Relaxed point defects in TiZnN2 (P21)

Each is one defect in a periodic cell, named by the atoms that it adds and removes. Nearby atoms may have rearranged, and its site needn't be the most stable one. Unless it was free, the lattice is the bulk crystal's, which may come from another functional.

Zn in place of one N atom (N63Ti32Zn33, charge +1), loosely relaxed in r2SCAN+rVV10:
128
Lattice="3.5526 0 -11.3477 6.4424 -10.4321 -0.0008 -6.4424 -10.4321 0.0008" pbc="T T T"
N 3.402 -18.9 -10.437
Ti 3.526 -15.706 -10.388
Zn 0.228 -15.567 -10.412
N 3.445 -13.741 -10.414
N 6.77 -13.534 -10.371
Ti 3.531 -10.509 -10.371
Ti -2.928 -10.443 -10.405
Zn 0.248 -10.363 -10.393
Zn 6.669 -10.341 -10.432
N 3.446 -8.55 -10.358
N 6.702 -8.318 -10.409
Ti 3.523 -5.179 -10.399
Zn 0.253 -5.095 -10.402
N 3.428 -3.22 -10.414
N 0.317 -13.56 -10.328
N 0.324 -8.353 -10.345
Ti 1.792 -18.287 -9.493
N 5.032 -16.176 -9.494
Ti 1.846 -13.095 -9.458
N 5.028 -10.958 -9.47
N -1.434 -10.929 -9.492
Ti 1.854 -7.831 -9.473
N 5.003 -5.715 -9.487
Ti 1.833 -2.601 -9.469
N 1.923 -16.322 -9.416
Zn 5.13 -12.967 -9.386
Zn -1.337 -12.937 -9.382
N 1.934 -11.129 -9.403
N 8.363 -11.058 -9.415
Zn -1.351 -7.751 -9.382
N 1.946 -5.865 -9.42
Zn 5.134 -7.707 -9.308
N 1.711 -18.917 -7.638
Ti 1.812 -15.682 -7.568
Zn 5.028 -15.568 -7.586
N 1.743 -13.728 -7.613
Ti 1.827 -10.452 -7.569
Zn -1.417 -10.351 -7.584
Zn 5.02 -10.351 -7.573
Ti 8.248 -10.444 -7.568
N 1.748 -8.489 -7.637
Ti 1.813 -5.227 -7.571
Zn 5.017 -5.115 -7.578
N 1.731 -3.269 -7.621
N -1.386 -13.553 -7.483
N 5.059 -13.571 -7.493
N 5.05 -8.353 -7.458
N -1.382 -8.349 -7.488
Zn 3.383 -18.22 -6.651
N 0.26 -16.309 -6.693
N 0.277 -11.087 -6.698
N 6.709 -11.079 -6.678
Ti 0.171 -7.813 -6.657
N 0.27 -5.878 -6.682
N 3.345 -16.19 -6.574
Ti 0.163 -13.026 -6.647
Zn 3.416 -13.003 -6.596
Ti 6.593 -13.017 -6.637
N -3.1 -10.961 -6.579
N 3.346 -10.97 -6.569
Zn 3.398 -7.771 -6.583
Ti 6.594 -7.808 -6.619
N 3.341 -5.741 -6.579
Zn 3.397 -2.563 -6.607
N 0.21 -18.776 -4.756
Zn 0.153 -15.633 -4.781
N 0.236 -13.599 -4.797
Zn 0.169 -10.408 -4.782
Zn 6.576 -10.385 -4.765
N 0.206 -8.374 -4.787
Zn 0.157 -5.156 -4.771
N 0.199 -3.133 -4.779
Ti 3.398 -15.623 -4.73
N 3.297 -13.7 -4.676
Ti -3.045 -10.426 -4.731
Ti 3.401 -10.407 -4.719
N -3.174 -8.494 -4.716
N 3.272 -8.462 -4.668
Ti 3.382 -5.2 -4.724
N 3.258 -3.263 -4.688
Zn -1.492 -7.661 -4.071
N -1.506 -16.133 -3.859
Zn -1.462 -13.067 -3.895
N -1.482 -10.987 -3.896
N 4.935 -10.952 -3.86
N -1.496 -5.731 -3.856
Ti 1.743 -18.275 -3.784
Ti 1.753 -13.062 -3.803
Zn 4.976 -12.955 -3.761
Ti 1.733 -7.826 -3.786
Zn 4.96 -7.712 -3.783
Ti 1.722 -2.6 -3.8
N 1.823 -16.321 -3.741
N -4.624 -11.07 -3.727
N 1.822 -11.113 -3.741
N 1.807 -5.875 -3.719
Zn -1.569 -15.522 -1.967
N 1.644 -13.711 -1.957
Zn -1.553 -11.238 -1.969
Zn 4.877 -10.347 -1.961
N 1.682 -8.533 -1.963
N 1.611 -3.211 -1.955
N 1.567 -18.902 -1.93
Ti 1.71 -15.667 -1.897
N 4.984 -13.583 -1.869
N -1.463 -13.447 -1.866
Ti -4.732 -10.454 -1.868
Ti 1.733 -10.503 -1.879
N 4.958 -8.33 -1.891
Zn -1.547 -5.168 -1.942
Ti 1.702 -5.181 -1.879
Zn -1.567 -8.775 -1.835
Ti -0.018 -18.266 -0.956
N 3.239 -10.956 -0.986
N -3.207 -10.938 -0.96
N -3.215 -5.702 -0.976
N 3.224 -5.671 -0.996
N 0.108 -16.279 -0.936
Ti 0.093 -13.141 -0.912
Zn -3.215 -13.032 -0.865
Zn 3.345 -12.965 -0.925
N 0.167 -11.183 -0.879
Zn 3.37 -7.681 -0.948
N 0.127 -5.907 -0.911
Ti 0.017 -2.618 -0.949
N 0.111 -0.644 -0.925
Zn -3.446 -7.615 -0.764
Ti 0.53 -7.748 -0.641

Zn in place of one N atom (N63Ti32Zn33, charge +3), loosely relaxed in r2SCAN+rVV10:
128
Lattice="3.5526 0 -11.3477 6.4424 -10.4321 -0.0008 -6.4424 -10.4321 0.0008" pbc="T T T"
N 3.437 -18.879 -10.453
N 3.441 -8.469 -10.548
Ti 3.543 -15.709 -10.356
Zn 0.248 -15.552 -10.403
N 3.466 -13.748 -10.378
N 6.781 -13.516 -10.367
Ti 3.564 -10.471 -10.382
Ti -2.906 -10.427 -10.389
Zn 0.263 -10.359 -10.43
Zn 6.704 -10.332 -10.418
N 6.769 -8.319 -10.365
Ti 3.522 -5.245 -10.391
Zn 0.259 -5.083 -10.388
N 3.445 -3.276 -10.446
N 0.334 -13.532 -10.345
N 0.329 -8.348 -10.322
Ti 1.834 -18.282 -9.461
N 5.053 -16.173 -9.475
Ti 1.859 -13.063 -9.46
N -1.405 -10.931 -9.506
N 5.043 -10.924 -9.469
Ti 1.867 -7.852 -9.477
N 5.014 -5.721 -9.494
Ti 1.855 -2.619 -9.472
N 1.93 -16.314 -9.398
Zn -1.33 -12.946 -9.387
Zn 5.147 -12.941 -9.37
N 1.963 -11.089 -9.427
N 8.396 -11.074 -9.416
Zn -1.337 -7.742 -9.37
Zn 5.134 -7.723 -9.399
N 1.945 -5.895 -9.412
N 1.744 -18.921 -7.604
Ti 1.822 -15.66 -7.556
Zn 5.035 -15.561 -7.576
N 1.744 -13.699 -7.62
Ti 1.833 -10.46 -7.561
Zn -1.403 -10.354 -7.589
Ti 8.267 -10.446 -7.565
Zn 5.03 -10.332 -7.566
N 1.769 -8.501 -7.644
Ti 1.825 -5.234 -7.562
Zn 5.028 -5.125 -7.584
N 1.742 -3.277 -7.629
N -1.377 -13.556 -7.49
N 5.065 -13.562 -7.485
N -1.38 -8.353 -7.475
N 5.053 -8.333 -7.505
N 0.274 -16.299 -6.692
N 0.28 -11.076 -6.672
N 6.723 -11.079 -6.688
Ti 0.183 -7.824 -6.664
N 0.282 -5.886 -6.686
Zn 3.407 -18.212 -6.613
N 3.353 -16.187 -6.555
Ti 0.161 -13.017 -6.64
Zn 3.42 -12.987 -6.596
Ti 6.603 -13.019 -6.639
N -3.079 -10.97 -6.574
N 3.355 -10.955 -6.563
Zn 3.419 -7.779 -6.579
Ti 6.589 -7.802 -6.64
N 3.353 -5.745 -6.57
Zn 3.406 -2.581 -6.608
Zn 0.156 -15.617 -4.781
N 0.226 -13.57 -4.778
Zn 6.559 -10.376 -4.786
N 0.228 -8.373 -4.796
N 6.642 -8.338 -4.77
Zn 0.17 -5.146 -4.79
N 0.203 -3.126 -4.775
Ti 3.398 -15.59 -4.727
N 3.284 -13.664 -4.67
Ti -3.071 -10.453 -4.737
Zn 0.14 -10.414 -4.75
Ti 3.399 -10.414 -4.706
Ti 3.393 -5.202 -4.721
N 3.254 -3.251 -4.67
N -3.138 -8.516 -4.603
N 3.275 -8.469 -4.645
Zn -1.422 -7.603 -4.055
N -1.499 -16.123 -3.853
Zn -1.469 -13.075 -3.873
N -1.485 -5.688 -3.861
Ti 1.717 -18.256 -3.793
Ti 1.748 -13.043 -3.782
Zn 4.977 -12.936 -3.762
N -1.528 -10.901 -3.777
N 4.938 -10.937 -3.846
Ti 1.734 -7.84 -3.779
Zn 4.96 -7.703 -3.768
Ti 1.712 -2.617 -3.783
N 1.83 -16.315 -3.744
N -4.649 -11.08 -3.72
N 1.809 -11.084 -3.699
N 1.811 -5.892 -3.726
Zn -2.101 -9.171 -2.261
Zn 4.885 -10.307 -1.957
Zn -1.572 -5.127 -1.958
N 1.602 -18.891 -1.931
Ti 1.731 -15.683 -1.892
Zn -1.568 -15.556 -1.949
N 1.677 -13.736 -1.943
N 4.989 -13.562 -1.865
Zn -1.438 -11.404 -1.868
Ti -4.783 -10.439 -1.889
N 1.523 -8.464 -1.892
N 4.942 -8.291 -1.859
Ti 1.697 -5.251 -1.883
N 1.605 -3.272 -1.93
N -1.431 -13.474 -1.832
Ti 1.734 -10.466 -1.847
N -3.164 -10.819 -1.068
Ti -0.01 -18.24 -0.957
N 3.252 -10.915 -0.983
Ti -0.022 -7.833 -0.984
N -3.197 -5.696 -0.959
N 3.214 -5.682 -0.987
N 0.121 -16.253 -0.911
Ti 0.149 -13.201 -0.868
Zn -3.218 -13.06 -0.887
Zn 3.353 -12.931 -0.92
Zn 3.296 -7.698 -0.897
N 0.094 -5.941 -0.917
Ti 0.02 -2.621 -0.945
N 0.112 -0.646 -0.903
N 0.236 -11.235 -0.831
Zn -3.344 -7.609 -0.747

Zn in place of one N atom (N63Ti32Zn33, charge +5), loosely relaxed in r2SCAN+rVV10:
128
Lattice="3.5526 0 -11.3477 6.4424 -10.4321 -0.0008 -6.4424 -10.4321 0.0008" pbc="T T T"
Zn 0.253 -10.365 -10.453
N 3.412 -18.917 -10.434
Ti 3.512 -15.673 -10.383
Zn 0.213 -15.555 -10.416
N 3.436 -13.702 -10.448
N 0.33 -13.553 -10.361
N 6.724 -13.559 -10.376
Ti -2.96 -10.459 -10.403
Ti 3.518 -10.46 -10.389
Zn 6.653 -10.344 -10.414
N 3.423 -8.486 -10.414
N 6.718 -8.332 -10.381
Ti 3.491 -5.252 -10.378
Zn 0.201 -5.133 -10.402
N 3.387 -3.279 -10.418
N 0.302 -8.359 -10.322
N -1.43 -10.975 -9.575
Ti 1.781 -18.275 -9.518
Ti 1.837 -13.056 -9.486
Zn -1.34 -12.992 -9.453
N 5.002 -10.929 -9.471
Ti 1.829 -7.855 -9.456
Zn -1.353 -7.752 -9.464
N 4.993 -5.723 -9.481
Ti 1.779 -2.634 -9.487
N 1.915 -16.302 -9.41
N 4.988 -16.201 -9.443
Zn 5.092 -12.934 -9.41
N 1.927 -11.08 -9.404
N 8.343 -11.086 -9.392
Zn 5.096 -7.729 -9.381
N 1.903 -5.889 -9.392
Zn -1.39 -10.499 -7.726
N 1.706 -18.909 -7.635
Ti 1.774 -15.623 -7.587
Zn 5.024 -15.512 -7.588
N 1.735 -13.685 -7.622
Ti 1.838 -10.441 -7.56
Ti 8.224 -10.438 -7.57
Zn 5.008 -10.326 -7.581
N 1.756 -8.463 -7.587
Ti 1.8 -5.233 -7.565
Zn 5.023 -5.129 -7.594
N 1.672 -3.288 -7.629
N -1.365 -13.548 -7.523
N 5.028 -13.537 -7.504
N 5.059 -8.322 -7.462
N -1.425 -8.47 -7.284
Zn 3.343 -18.012 -7.021
Zn 3.365 -2.683 -6.793
N 0.255 -16.291 -6.69
N 0.268 -11.065 -6.678
N 6.703 -11.068 -6.674
N 0.245 -5.876 -6.679
N 3.322 -16.149 -6.569
Ti 0.164 -13.013 -6.649
Zn 3.396 -12.974 -6.583
Ti 6.545 -13.008 -6.634
N -3.085 -10.956 -6.576
Ti 0.227 -7.766 -6.62
Ti 6.586 -7.785 -6.621
Zn 3.43 -7.731 -6.555
N 3.345 -10.945 -6.549
N 3.335 -5.679 -6.529
Zn -1.681 -9.301 -5.459
Zn 0.165 -15.625 -4.784
N 0.244 -13.562 -4.787
Zn 6.575 -10.404 -4.755
N 0.218 -8.366 -4.765
Zn 0.098 -5.186 -4.784
N 0.095 -3.182 -4.782
N 0.288 -18.781 -4.721
Ti 3.366 -15.608 -4.722
N 3.275 -13.701 -4.662
Ti -3.106 -11.409 -4.739
Zn 0.352 -10.536 -4.723
Ti 3.432 -10.383 -4.7
Ti 3.409 -5.082 -4.713
N 3.268 -2.986 -4.654
N 3.306 -8.429 -4.637
N -1.546 -10.717 -3.989
N -1.518 -16.085 -3.862
Ti 1.767 -18.296 -3.754
Ti 1.764 -13.056 -3.754
N 4.945 -10.933 -3.836
Ti 1.79 -7.764 -3.781
N -1.553 -5.743 -3.845
N 1.809 -16.395 -3.742
Zn -1.322 -13.187 -3.691
Zn 4.911 -12.927 -3.734
N -4.725 -11.236 -3.702
N 1.886 -11.108 -3.678
Zn 4.981 -7.682 -3.742
N 1.827 -5.77 -3.741
Ti 1.528 -2.762 -3.682
Zn -1.177 -7.573 -3.516
N 1.616 -18.925 -1.983
Zn -1.58 -10.361 -1.957
N 1.598 -8.416 -1.963
Ti 1.691 -15.7 -1.861
Zn -1.575 -15.569 -1.894
N 1.6 -13.731 -1.936
N 4.934 -13.555 -1.855
Ti -4.76 -10.5 -1.87
Zn 4.863 -10.329 -1.933
N 4.966 -8.311 -1.864
Zn -1.617 -5.11 -1.897
N -1.493 -13.533 -1.817
Ti 1.724 -10.416 -1.847
N -1.516 -8.36 -1.821
Ti 1.684 -5.281 -1.819
N 1.553 -3.317 -1.844
Ti 0.015 -18.292 -0.953
N 3.185 -16.175 -0.959
N -3.235 -10.955 -1.016
N 3.218 -10.923 -0.967
N 3.214 -5.725 -0.968
N 0.1 -16.326 -0.895
Zn -3.169 -12.964 -0.904
Ti 0.036 -13.048 -0.939
Zn 3.275 -12.939 -0.918
N 0.109 -11.07 -0.927
Ti 0.016 -7.866 -0.904
Zn -3.158 -7.738 -0.871
Zn 3.304 -7.728 -0.923
N 0.06 -5.918 -0.888
Ti -0.036 -2.635 -0.91
N 0.085 -0.657 -0.903

Zn in place of one N atom (N63Ti32Zn33, charge -1), loosely relaxed in r2SCAN+rVV10:
128
Lattice="3.5526 0 -11.3477 6.4424 -10.4321 -0.0008 -6.4424 -10.4321 0.0008" pbc="T T T"
N 3.402 -13.732 -10.458
Zn 0.279 -5.061 -10.494
Ti 3.486 -15.745 -10.4
Zn 0.215 -15.554 -10.438
N 0.336 -13.544 -10.381
N 6.698 -13.538 -10.412
Ti 3.513 -10.475 -10.407
Zn 0.249 -10.363 -10.432
Zn 6.677 -10.355 -10.393
N 3.472 -8.501 -10.439
N 0.424 -8.342 -10.382
N 6.756 -8.331 -10.357
Ti 3.502 -5.063 -10.421
N 3.423 -2.954 -10.438
Ti 3.438 -0.824 -10.438
Ti 1.823 -18.222 -9.502
N 5.046 -15.959 -9.46
Ti 1.85 -13.091 -9.472
N 4.989 -10.953 -9.483
N -1.433 -10.935 -9.476
Ti 1.936 -7.819 -9.466
N 4.962 -5.657 -9.508
N 1.868 -16.257 -9.36
Zn 5.077 -12.974 -9.411
N 1.929 -11.107 -9.407
Zn -2.421 -9.084 -9.423
Zn 5.111 -7.69 -9.407
Zn -0.901 -7.331 -9.409
N 1.95 -5.851 -9.43
Ti 1.732 -2.756 -9.386
Zn -1.244 -13.029 -9.34
N 8.192 -11.266 -9.326
N -1.43 -8.401 -7.675
N 1.714 -18.865 -7.625
N 1.731 -13.695 -7.596
Ti 1.832 -10.452 -7.569
Ti 8.245 -10.406 -7.606
Zn 5.031 -10.332 -7.591
N 1.735 -8.481 -7.612
Zn 4.991 -5.139 -7.574
Ti 1.794 -15.653 -7.538
Zn 5.002 -15.498 -7.521
N 5.047 -13.514 -7.475
Zn -1.393 -10.495 -7.482
N 5.047 -8.323 -7.506
Ti 1.795 -5.282 -7.543
N 1.684 -3.358 -7.51
N -1.393 -13.557 -7.45
N 0.238 -16.289 -6.665
N 6.715 -11.036 -6.666
Ti 0.114 -7.869 -6.67
N 0.224 -5.957 -6.691
Zn 3.413 -18.213 -6.604
N 3.346 -16.192 -6.569
Ti 0.163 -13.041 -6.599
Zn 3.398 -12.98 -6.567
Ti 6.58 -12.976 -6.602
N 0.304 -11.096 -6.65
N -3.121 -10.982 -6.579
N 3.35 -10.945 -6.57
Ti 6.582 -7.795 -6.62
N 3.335 -5.773 -6.558
Zn 3.369 -2.59 -6.577
Zn 3.417 -7.799 -6.549
N 0.205 -13.586 -4.753
N 0.184 -8.382 -4.817
N 6.635 -8.346 -4.751
Zn 0.135 -5.193 -4.773
N 0.203 -3.154 -4.769
Zn 0.123 -15.626 -4.739
Ti 3.389 -15.648 -4.714
N 3.273 -13.705 -4.669
Ti -3.055 -10.412 -4.726
Zn 0.146 -10.414 -4.726
Ti 3.397 -10.418 -4.703
Zn 6.588 -10.382 -4.748
N -3.168 -8.474 -4.682
Ti 3.391 -5.219 -4.702
N 3.294 -3.284 -4.671
N 3.29 -8.481 -4.632
N -1.52 -10.962 -3.86
N 4.931 -10.954 -3.856
N -1.51 -5.761 -3.873
Ti 1.724 -18.285 -3.758
N -1.52 -16.187 -3.829
Ti 1.739 -13.062 -3.77
Zn -1.478 -12.964 -3.758
Zn 4.963 -12.963 -3.771
Ti 1.715 -7.858 -3.797
Zn -1.478 -7.756 -3.77
Ti 1.752 -2.621 -3.807
N 1.805 -16.331 -3.736
N -4.621 -11.088 -3.733
N 1.815 -11.097 -3.711
Zn 4.978 -7.751 -3.696
N 1.798 -5.916 -3.747
Zn -1.575 -5.165 -1.965
N 1.689 -3.324 -2.005
N 1.602 -18.907 -1.899
Ti 1.702 -15.687 -1.881
Zn -1.555 -15.574 -1.926
N 1.612 -13.714 -1.947
N -1.464 -13.565 -1.863
N 4.924 -13.603 -1.9
Ti -4.751 -10.451 -1.868
Zn -1.57 -10.361 -1.948
Ti 1.714 -10.445 -1.857
Zn 4.894 -10.36 -1.937
N 1.626 -8.463 -1.942
N -1.441 -8.348 -1.867
Ti 1.714 -5.277 -1.878
N 5.022 -8.347 -1.775
Ti 0.058 -2.743 -1.078
N 0.105 -0.777 -1.061
N -3.225 -10.949 -0.982
N 3.227 -10.925 -0.97
Zn -3.11 -7.752 -0.957
N -3.224 -5.757 -0.994
N 3.23 -5.74 -0.979
N 0.14 -16.346 -0.936
Ti 0.028 -13.082 -0.948
Zn -3.122 -12.953 -0.939
Zn 3.317 -12.939 -0.942
N 0.118 -11.11 -0.921
Ti 0.04 -7.829 -0.941
Zn 3.33 -7.739 -0.91
N 0.098 -5.866 -0.903
Ti 0.04 -18.306 -0.806

Zn in place of one N atom (N63Ti32Zn33, charge +2, atomic moments summing to 0.8 μB), loosely relaxed in r2SCAN+rVV10:
128
Lattice="3.5526 0 -11.3477 6.4424 -10.4321 -0.0008 -6.4424 -10.4321 0.0008" pbc="T T T"
N 3.447 -8.476 -10.539
N 3.437 -18.888 -10.449
Ti 3.539 -15.71 -10.361
Zn 0.242 -15.561 -10.405
N 3.47 -13.752 -10.379
N 6.778 -13.516 -10.366
Ti 3.556 -10.456 -10.381
Ti -2.909 -10.434 -10.393
Zn 0.263 -10.361 -10.429
Zn 6.699 -10.332 -10.419
N 6.77 -8.319 -10.365
Ti 3.513 -5.254 -10.391
Zn 0.255 -5.083 -10.387
N 3.444 -3.278 -10.444
N 0.333 -13.541 -10.343
N 0.32 -8.356 -10.319
Ti 1.835 -18.282 -9.463
N 5.047 -16.173 -9.476
Ti 1.86 -13.067 -9.461
N -1.409 -10.937 -9.506
N 5.04 -10.922 -9.467
Ti 1.868 -7.849 -9.495
N 5.011 -5.725 -9.492
Ti 1.854 -2.621 -9.473
N 1.926 -16.316 -9.398
Zn -1.33 -12.951 -9.39
Zn 5.144 -12.935 -9.37
N 1.95 -11.105 -9.422
N 8.391 -11.076 -9.414
Zn -1.336 -7.743 -9.372
Zn 5.127 -7.729 -9.405
N 1.931 -5.882 -9.399
N 1.744 -18.923 -7.604
Ti 1.821 -15.663 -7.558
Zn 5.032 -15.559 -7.577
N 1.746 -13.703 -7.616
Zn -1.402 -10.351 -7.593
Ti 1.831 -10.449 -7.569
Ti 8.263 -10.447 -7.566
Zn 5.024 -10.328 -7.567
N 1.768 -8.495 -7.644
Ti 1.82 -5.229 -7.561
Zn 5.027 -5.126 -7.586
N 1.739 -3.267 -7.624
N -1.376 -13.556 -7.489
N 5.063 -13.559 -7.484
N -1.381 -8.353 -7.477
N 5.055 -8.328 -7.502
N 0.274 -16.298 -6.69
N 0.278 -11.075 -6.675
N 6.718 -11.073 -6.685
Ti 0.186 -7.817 -6.669
N 0.276 -5.878 -6.683
Zn 3.41 -18.215 -6.606
N 3.352 -16.187 -6.558
Ti 0.165 -13.014 -6.642
Zn 3.418 -12.98 -6.593
Ti 6.601 -13.013 -6.638
N -3.08 -10.967 -6.577
N 3.351 -10.95 -6.562
Zn 3.415 -7.777 -6.578
Ti 6.591 -7.802 -6.638
N 3.354 -5.741 -6.573
Zn 3.408 -2.576 -6.609
N 0.205 -18.768 -4.766
Zn 0.158 -15.618 -4.78
N 0.227 -13.571 -4.78
Zn 0.143 -10.413 -4.751
Zn 6.558 -10.373 -4.782
N 0.23 -8.378 -4.81
Zn 0.173 -5.144 -4.79
N 0.202 -3.121 -4.774
Ti 3.398 -15.593 -4.727
N 3.286 -13.667 -4.671
Ti -3.07 -10.448 -4.738
Ti 3.393 -10.402 -4.703
Ti 3.395 -5.197 -4.725
N 3.258 -3.245 -4.674
N -3.132 -8.511 -4.606
N 3.278 -8.461 -4.645
Zn -1.405 -7.603 -4.028
N -1.497 -16.123 -3.852
Zn -1.466 -13.078 -3.871
N -1.485 -5.682 -3.863
Ti 1.724 -18.259 -3.786
Ti 1.749 -13.044 -3.778
Zn 4.975 -12.934 -3.761
N -1.528 -10.904 -3.782
N 4.936 -10.935 -3.846
Ti 1.723 -7.839 -3.77
Zn 4.961 -7.704 -3.765
Ti 1.714 -2.617 -3.783
N 1.831 -16.318 -3.744
N -4.645 -11.079 -3.726
N 1.809 -11.095 -3.71
N 1.819 -5.881 -3.744
Zn -2.088 -9.168 -2.264
Zn 4.883 -10.309 -1.956
Zn -1.568 -5.129 -1.955
N 1.612 -18.895 -1.923
Ti 1.73 -15.683 -1.888
Zn -1.567 -15.56 -1.947
N 1.679 -13.738 -1.939
N 4.987 -13.562 -1.864
Zn -1.444 -11.405 -1.87
Ti 1.73 -10.451 -1.851
Ti -4.78 -10.442 -1.887
N 1.538 -8.469 -1.896
N 4.949 -8.293 -1.856
Ti 1.696 -5.257 -1.891
N 1.607 -3.273 -1.933
N -1.429 -13.476 -1.831
N -3.169 -10.836 -1.063
Ti -0.001 -18.248 -0.952
N 3.251 -10.914 -0.983
Ti -0.036 -7.827 -0.991
N -3.198 -5.693 -0.958
N 3.216 -5.685 -0.989
N 0.121 -16.261 -0.91
Ti 0.153 -13.194 -0.866
Zn -3.218 -13.07 -0.886
Zn 3.353 -12.928 -0.919
Zn 3.292 -7.703 -0.903
N 0.103 -5.923 -0.915
Ti 0.022 -2.63 -0.943
N 0.112 -0.652 -0.904
N 0.231 -11.232 -0.833
Zn -3.296 -7.617 -0.753

Ti in place of one N atom (N63Ti33Zn32, charge +1), loosely relaxed in r2SCAN+rVV10:
128
Lattice="3.5526 0 -11.3477 6.4424 -10.4321 -0.0008 -6.4424 -10.4321 0.0008" pbc="T T T"
N 3.438 -18.87 -10.473
Zn 0.227 -10.345 -10.47
N 3.418 -8.477 -10.55
Ti 3.529 -15.713 -10.372
Zn 0.237 -15.57 -10.416
N 3.446 -13.741 -10.389
N 0.323 -13.554 -10.357
N 6.764 -13.512 -10.359
Ti -2.924 -10.422 -10.41
Ti 3.543 -10.448 -10.368
Zn 6.691 -10.335 -10.421
N 6.78 -8.323 -10.38
Ti 3.502 -5.297 -10.392
Zn 0.231 -5.081 -10.364
N 3.418 -3.341 -10.418
N 0.302 -8.346 -10.252
Ti 1.846 -18.279 -9.477
N 5.026 -16.169 -9.462
Ti 1.839 -13.069 -9.466
N -1.417 -10.963 -9.536
N 5.032 -10.92 -9.461
Ti 1.858 -7.878 -9.455
N 5.01 -5.744 -9.502
Ti 1.846 -2.619 -9.476
N 1.92 -16.312 -9.401
Zn -1.347 -12.967 -9.409
Zn 5.124 -12.935 -9.372
N 1.934 -11.095 -9.427
N 8.377 -11.072 -9.427
Zn 5.119 -7.75 -9.443
Zn -1.366 -7.74 -9.359
N 1.923 -5.909 -9.39
N 1.747 -18.908 -7.603
Ti 1.816 -15.667 -7.56
Zn 5.016 -15.567 -7.566
N 1.735 -13.702 -7.619
Ti 1.813 -10.465 -7.557
Zn -1.399 -10.351 -7.641
Ti 8.241 -10.433 -7.592
Zn 5.022 -10.327 -7.562
N 1.765 -8.516 -7.608
Ti 1.817 -5.237 -7.562
Zn 5.017 -5.143 -7.598
N 1.72 -3.28 -7.634
N -1.385 -13.575 -7.507
N 5.049 -13.566 -7.487
N -1.41 -8.363 -7.459
N 5.044 -8.328 -7.528
N 0.263 -16.291 -6.692
N 0.256 -11.087 -6.671
N 6.707 -11.084 -6.683
N -3.087 -10.999 -6.683
Ti 0.163 -7.817 -6.663
Ti 6.58 -7.798 -6.658
N 0.273 -5.877 -6.689
N 3.336 -16.203 -6.555
Ti 0.144 -13.026 -6.646
Zn 3.407 -12.981 -6.597
Ti 6.588 -13.016 -6.641
N 3.344 -10.953 -6.561
Zn 3.418 -7.794 -6.565
N 3.35 -5.753 -6.565
Zn 3.393 -2.6 -6.638
Zn 3.412 -18.241 -6.512
Zn 0.136 -15.59 -4.786
N 0.193 -13.55 -4.778
Ti -3.114 -10.507 -4.837
Zn 6.556 -10.372 -4.78
N 0.273 -8.378 -4.831
N 6.626 -8.345 -4.802
Zn 0.17 -5.152 -4.795
N 0.192 -3.128 -4.78
Ti 3.407 -15.586 -4.733
N 3.272 -13.65 -4.679
Zn 0.096 -10.4 -4.748
Ti 3.392 -10.424 -4.699
Ti 3.397 -5.189 -4.722
N 3.258 -3.237 -4.689
N 3.306 -8.483 -4.632
N -3.137 -8.552 -4.495
N -1.483 -5.695 -3.887
Ti 1.673 -18.177 -3.802
N 1.822 -16.241 -3.756
N -1.503 -16.12 -3.841
Zn -1.49 -13.039 -3.839
Ti 1.731 -13.047 -3.784
Zn 4.964 -12.947 -3.759
N -1.602 -10.874 -3.775
N 4.935 -10.948 -3.835
Ti 1.747 -7.845 -3.781
Zn 4.979 -7.704 -3.756
Ti 1.705 -2.637 -3.782
N -4.644 -11.108 -3.717
N 1.783 -11.09 -3.713
Zn -1.223 -7.626 -3.712
N 1.823 -5.879 -3.737
Ti -2.759 -9.262 -2.56
N -4.636 -8.549 -1.996
Zn -1.603 -5.153 -1.972
Ti 1.729 -15.67 -1.877
Zn -1.55 -15.551 -1.931
N 1.653 -13.711 -1.938
N 4.948 -13.592 -1.874
Ti -4.911 -10.523 -1.853
Ti 1.718 -10.442 -1.862
Zn 4.861 -10.316 -1.939
N 1.538 -8.465 -1.917
N 5.019 -8.309 -1.852
Ti 1.698 -5.269 -1.882
N 1.59 -3.284 -1.93
N -1.441 -13.439 -1.832
Zn -1.407 -11.276 -1.846
N -3.209 -10.877 -1.097
Ti -0.112 -7.849 -1.05
Ti 0.114 -18.274 -0.995
N 3.226 -10.918 -0.986
N 3.225 -5.701 -0.997
N 0.126 -16.267 -0.907
N 3.221 -16.109 -0.922
Ti 0.132 -13.167 -0.872
Zn -3.226 -13.017 -0.895
Zn 3.332 -12.933 -0.919
Zn 3.326 -7.723 -0.924
N 0.087 -5.95 -0.93
Ti -0.021 -2.699 -0.926
N -0.005 -0.763 -0.858
N 0.233 -11.195 -0.815
Zn -2.973 -7.596 -0.705
